Relaxed surfaces of NaPd3Hg5 (Aem2)

Miller indices refer to the conventional cell with roughly a = 8.8 Å, b = 9.5 Å, c = 9.2 Å. A slab's termination, or an adsorbate's site, needn't be the most stable one. Unless it was free, the lattice is the bulk crystal's, which may come from another functional.

A (010) slab (30 Hg, 6 Na and 18 Pd atoms), relaxed in r2SCAN:
54
Lattice="8.7864 0 0 0 9.2919 0 0 0 29.0682" pbc="T T F"
Hg 4.464 8.189 7.337
Hg 7.287 2.831 7.408
Na 7.526 8.953 7.364
Hg 1.467 1.182 9.172
Hg 7.352 5.858 9.296
Hg 1.48 5.852 9.633
Pd 0.027 3.513 9.725
Hg 4.398 5.791 9.729
Pd 2.934 8.174 9.711
Hg 4.414 1.205 9.768
Pd 5.904 3.52 9.787
Pd 0.035 8.183 9.804
Pd 2.911 3.473 9.913
Pd 5.885 8.149 9.879
Hg 7.379 1.236 10.314
Hg 1.336 3.339 12.132
Na 1.474 0.003 12.151
Hg 4.534 3.429 12.169
Na 7.337 4.571 12.163
Hg 7.447 7.875 12.159
Hg 4.23 8.021 12.15
Hg 7.353 1.264 13.968
Hg 1.436 5.918 13.959
Pd 2.909 3.516 14.44
Hg 4.393 1.177 14.534
Pd 0 3.567 14.534
Hg 4.393 5.826 14.534
Pd 0 8.212 14.534
Pd 5.868 8.158 14.455
Pd 5.877 3.516 14.628
Pd 2.918 8.158 14.613
Hg 1.433 1.264 15.1
Hg 7.351 5.918 15.109
Na 7.312 0.003 16.918
Hg 7.45 3.339 16.936
Hg 4.252 3.429 16.899
Na 1.45 4.571 16.905
Hg 1.339 7.875 16.909
Hg 4.556 8.021 16.918
Hg 1.407 1.236 18.755
Pd 5.875 3.473 19.155
Pd 2.901 8.149 19.189
Hg 4.373 1.205 19.3
Pd 2.882 3.52 19.281
Pd 8.76 3.513 19.343
Hg 4.388 5.791 19.339
Pd 8.751 8.183 19.264
Hg 7.306 5.852 19.435
Pd 5.852 8.174 19.358
Hg 1.435 5.858 19.772
Hg 7.319 1.182 19.897
Hg 1.5 2.831 21.66
Hg 4.322 8.189 21.731
Na 1.261 8.953 21.704

A (010) slab (30 Hg, 6 Na and 18 Pd atoms), relaxed in r2SCAN with the first 18 atoms held:
54
Lattice="8.7864 0 0 0 9.2919 0 0 0 27.3306" pbc="T T F"
Hg 7.427 3.228 12.159
Hg 4.225 3.373 12.159
Na 1.457 4.638 12.159
Hg 1.36 7.874 12.159
Hg 4.561 8.018 12.159
Na 7.33 9.284 12.159
Hg 1.423 1.228 13.897
Hg 7.363 5.874 13.897
Hg 4.393 1.133 14.534
Pd 0 3.519 14.534
Pd 5.88 3.468 14.451
Hg 4.393 5.779 14.534
Pd 2.907 8.114 14.451
Pd 0 8.165 14.534
Pd 2.907 3.468 14.617
Pd 5.88 8.114 14.617
Hg 7.363 1.228 15.171
Hg 1.423 5.874 15.171
Na 7.401 4.241 7.223
Na 1.385 8.887 7.223
Hg 4.454 3.433 7.333
Hg 4.333 8.079 7.333
Hg 1.425 2.782 7.36
Hg 7.362 7.428 7.36
Hg 7.34 1.177 9.161
Hg 1.447 5.823 9.161
Pd 8.781 3.499 9.74
Pd 0.005 8.145 9.74
Pd 2.891 3.49 9.755
Pd 5.885 3.463 9.846
Pd 2.901 8.109 9.846
Pd 5.895 8.136 9.755
Hg 4.399 1.141 9.89
Hg 4.387 5.787 9.89
Hg 1.424 1.193 10.25
Hg 7.362 5.839 10.25
Hg 1.33 3.278 16.925
Hg 4.537 3.354 16.903
Na 7.32 4.558 16.894
Hg 7.456 7.924 16.925
Hg 4.25 8 16.903
Na 1.467 9.204 16.894
Pd 2.919 3.468 19.131
Pd 5.867 8.114 19.131
Hg 7.327 1.2 19.247
Hg 1.46 5.846 19.247
Pd 0.008 3.505 19.285
Pd 5.864 3.51 19.275
Pd 2.922 8.156 19.275
Pd 8.778 8.151 19.285
Hg 4.407 1.159 19.409
Hg 4.38 5.805 19.409
Hg 1.458 1.163 19.724
Hg 7.329 5.809 19.724

A (001) slab (30 Hg, 6 Na and 18 Pd atoms), relaxed in r2SCAN with the first 24 atoms held:
54
Lattice="8.7864 0 0 0 9.4988 0 0 0 28.6631" pbc="T T F"
Hg 7.363 0.637 11.961
Hg 7.363 4.112 11.961
Hg 1.423 5.386 11.961
Hg 1.423 8.862 11.961
Hg 4.393 0 12.056
Hg 4.393 4.749 12.056
Na 1.457 2.375 13.197
Na 7.33 7.124 13.197
Pd 0 0 14.316
Pd 0 4.749 14.316
Pd 5.88 0.083 14.367
Pd 5.88 4.666 14.367
Pd 2.907 4.832 14.367
Pd 2.907 9.416 14.367
Hg 4.225 2.375 14.462
Hg 4.561 7.124 14.462
Hg 7.427 2.375 14.607
Hg 1.36 7.124 14.607
Hg 1.423 0.637 16.607
Hg 1.423 4.112 16.607
Hg 7.363 5.386 16.607
Hg 7.363 8.862 16.607
Hg 4.393 0 16.702
Hg 4.393 4.749 16.702
Hg 4.393 0 7.357
Hg 4.393 4.749 7.357
Na 7.295 2.375 8.55
Na 1.491 7.124 8.55
Hg 1.387 2.375 9.525
Hg 7.4 7.124 9.525
Pd 0 0 9.738
Pd 2.906 0.066 9.747
Pd 0 4.749 9.738
Pd 2.906 4.684 9.747
Pd 5.881 4.815 9.747
Pd 5.881 9.433 9.747
Hg 4.529 2.375 9.875
Hg 4.257 7.124 9.875
Na 7.265 2.375 17.794
Na 1.521 7.124 17.794
Pd 0 0 18.93
Pd 0 4.749 18.93
Pd 2.942 0.123 18.982
Pd 2.942 4.627 18.982
Pd 5.845 4.872 18.982
Pd 5.845 9.376 18.982
Hg 1.374 2.375 19.307
Hg 4.571 2.375 19.346
Hg 4.216 7.124 19.346
Hg 7.412 7.124 19.307
Hg 7.274 0.915 21.092
Hg 7.274 3.835 21.092
Hg 1.513 5.664 21.092
Hg 1.513 8.584 21.092

A (322) slab (50 Hg, 10 Na and 30 Pd atoms), relaxed in r2SCAN with the first 24 atoms held:
90
Lattice="6.6439 0 0 0.4388 26.5686 0 0 0 24.4519" pbc="T T F"
Hg 2.734 20.184 10.336
Hg 2.081 15.379 10.39
Hg 6.23 24.493 10.357
Hg 5.33 11.006 10.452
Na 4.806 0.543 11.803
Na 1.85 22.694 11.815
Hg 6.241 13.557 11.997
Hg 2.846 9.183 12.059
Pd 0.736 2.164 12.307
Pd 4.132 6.622 12.34
Pd 0.788 11.019 12.338
Hg 5.983 17.471 12.281
Pd 4.329 24.303 12.338
Hg 5.705 4.343 12.368
Hg 2.689 13.007 12.397
Pd 4.159 15.362 12.384
Hg 2.603 17.627 12.368
Pd 0.91 19.819 12.417
Hg 2.442 4.409 12.533
Hg 5.938 8.718 12.554
Hg 5.476 21.799 12.649
Hg 2.227 26.173 12.586
Na 1.557 6.919 14.011
Na 4.952 11.337 14
Na 2.278 0.49 7.413
Na 5.77 5.037 7.377
Hg 2.707 13.952 7.634
Hg 6.031 18.299 7.638
Hg 5.852 9.425 7.736
Hg 6.035 22.577 7.693
Hg 2.341 4.904 7.797
Hg 2.757 18.215 7.804
Hg 2.542 22.47 7.788
Hg 5.489 0.348 7.866
Pd 4.312 11.71 8.039
Hg 6.074 13.856 7.984
Pd 1.015 16.095 8.001
Pd 4.108 2.728 8.059
Pd 0.967 7.317 8.055
Hg 2.748 9.451 8.087
Pd 4.338 20.42 8.097
Pd 1.024 24.726 8.113
Na 1.679 11.849 9.635
Na 5.074 16.265 9.646
Hg 6.11 2.694 9.849
Hg 3.134 24.859 9.85
Hg 5.754 6.753 9.99
Pd 0.729 0.199 10.077
Hg 2.468 2.315 10.135
Pd 4.077 4.587 10.146
Pd 4.168 13.511 10.131
Pd 1.021 17.949 10.106
Hg 6.121 20.22 10.121
Pd 4.407 22.402 10.12
Hg 2.421 6.796 10.239
Pd 0.741 9.04 10.21
Hg 6.141 24.164 14.448
Hg 5.764 1.602 14.474
Hg 2.329 1.867 14.536
Pd 4.02 8.493 14.532
Pd 0.899 12.937 14.514
Hg 2.647 19.667 14.533
Hg 2.918 23.693 14.549
Pd 0.613 4.013 14.617
Hg 5.691 15.006 14.604
Pd 4.278 17.387 14.572
Pd 0.919 21.801 14.621
Pd 4.288 26.149 14.6
Hg 2.469 15.299 14.707
Hg 6.044 19.539 14.736
Hg 5.193 6.022 14.823
Hg 1.89 10.372 14.787
Pd 4.033 1.597 16.61
Pd 0.648 5.974 16.612
Hg 6.003 8.458 16.61
Pd 3.992 10.32 16.61
Pd 1.168 23.851 16.576
Hg 2.586 4.041 16.711
Pd 0.702 14.658 16.681
Pd 4.224 19.275 16.68
Hg 2.464 7.968 16.825
Hg 5.795 12.348 16.78
Hg 5.643 3.744 16.94
Hg 2.58 12.651 16.883
Hg 5.879 17.009 16.946
Hg 2.571 21.465 17.004
Hg 6.195 26.042 16.979
Hg 2.704 26.057 16.984
Na 5.717 21.873 17.084
Na 2.386 17.139 17.237

A (111) slab (20 Hg, 4 Na and 12 Pd atoms), relaxed in r2SCAN with the first 14 atoms held:
36
Lattice="6.6439 0 0 0.1463 11.0146 0 0 0 24.6135" pbc="T T F"
Hg 5.705 6.996 10.616
Na 4.806 3.161 10.821
Hg 2.442 7.094 10.765
Pd 0.736 4.85 10.991
Na 1.557 9.848 11.713
Hg 1.789 2.396 11.776
Pd 3.891 0.515 11.905
Hg 5.184 9.138 12.709
Pd 0.618 7.151 12.876
Hg 5.691 4.824 13.212
Hg 2.31 4.994 13.265
Hg 5.948 0.931 13.714
Pd 3.867 2.777 13.733
Hg 2.396 0.472 14.215
Hg 6.441 2.29 6.608
Hg 5.832 8.813 7.827
Pd 0.798 10.994 7.783
Hg 2.286 8.761 7.853
Hg 5.827 4.753 8.443
Pd 4.053 6.828 8.519
Hg 2.487 4.617 8.68
Pd 0.754 2.559 9.211
Hg 2.693 0.595 9.395
Hg 5.727 0.436 9.888
Pd 4.131 9.24 10.098
Hg 2.754 7.785 14.45
Pd 0.59 9.539 14.559
Hg 5.775 7.293 15.239
Pd 4.009 5.168 15.416
Hg 5.625 3.041 16.131
Hg 2.278 3.054 16.116
Pd 0.62 0.86 16.173
Na 4.875 10.27 16.403
Na 1.25 5.867 16.853
Pd 3.697 7.497 16.946
Hg 1.809 9.444 17.086
